Mn6FeInO2 (Fm-3m)

This crystal was modelled from Mn6FeGaN2 (Fm-3m; itself a constructed crystal) by replacing N by O, then replacing Ga by In.

The geometry is from r2SCAN (VASP, 520 eV cutoff) under symmetry constraints. Single-point runs followed with the hybrid HSE06 (VASP). Values from PBEsol (VASP) follow a separate relaxation.

Computing times, on virtual CPUs of a shared Intel Xeon server
Method | k-points | One run
r2SCAN (VASP) | 7×7×7 | not given
PBEsol (VASP) | 7×7×7 | not given
revTPSS (VASP) | 7×7×7 | not given
MS-B86bl (VASP) | 7×7×7 | not given
HSE06 (VASP) | 6×6×6 | not given
PBEsol+DMFT (w2dynamics) | 12×12×12 | 15 min on 8 CPUs
One run is the wall time to compute the 10-atom cell from scratch, at fixed geometry with those k-points, plus any analysis of its bands, orbitals and charges, which differs between methods. HSE06 (VASP) takes its exact exchange from every second k-point along each axis. DMFT's k-points and times are for primitive cells, which can have fewer atoms, and one run covers its bands and all the iterations of its loop.

r2SCAN tends to overstate a metal's moments. The formation energy's elemental references include antiferromagnetic fcc Mn. HSE06 tends to make a metal's bands too wide and its moments too large, so a GGA is often nearer to measurement. The spins were started parallel, and another order may lie lower.

The crystal is cubic (Fm-3m). Its primitive cell in JSON:
{"lattice_angstrom": [[0.0, 4.0991, 4.0991], [4.0991, 0.0, 4.0991], [4.0991, 4.0991, 0.0]], "species": ["O", "O", "Mn", "Mn", "Mn", "Mn", "Mn", "Mn", "Fe", "In"], "fractional": [[0.25, 0.25, 0.25], [0.75, 0.75, 0.75], [0.5, 0.0, 0.0], [0.5, 0.0, 0.5], [0.0, 0.5, 0.5], [0.0, 0.5, 0.0], [0.5, 0.5, 0.0], [0.0, 0.0, 0.5], [0.0, 0.0, 0.0], [0.5, 0.5, 0.5]]}

Formation energy (eV/atom): r2SCAN gives −0.522, PBEsol gives −0.248
Spin moment per atom (μB): r2SCAN gives 2.50, HSE06 gives 2.72, PBEsol gives 2.03
Volume per atom (Å³): r2SCAN gives 13.78, PBEsol gives 12.01
Bulk modulus (GPa): r2SCAN gives 65, PBEsol gives 129

It has no band gap in r2SCAN, and the states at the Fermi level are mainly Mn d. It has none in HSE06 either. The machine-learned potential PET-OMat-S disagrees on the volume per atom, giving 16.59 Å³. Dynamical mean-field theory (PBEsol+DMFT in w2dynamics; U = 7.2 eV and J = 0.82 eV on Fe d; U = 6.8 eV and J = 0.76 eV on Mn d; a static U of 8 eV on O p) describes the paramagnet at 600 K. Such results depend on U and J, and some true Mott insulators stay metals. The paramagnet is a bad metal, in which d electrons of Mn and Fe scatter too strongly to form quasiparticles, so it has no mass enhancement. It has unscreened d moments of up to 3.7 μB.

At 0 K, the machine-learned potential PET-OMat-S finds no imaginary vibration in a supercell of 80 atoms.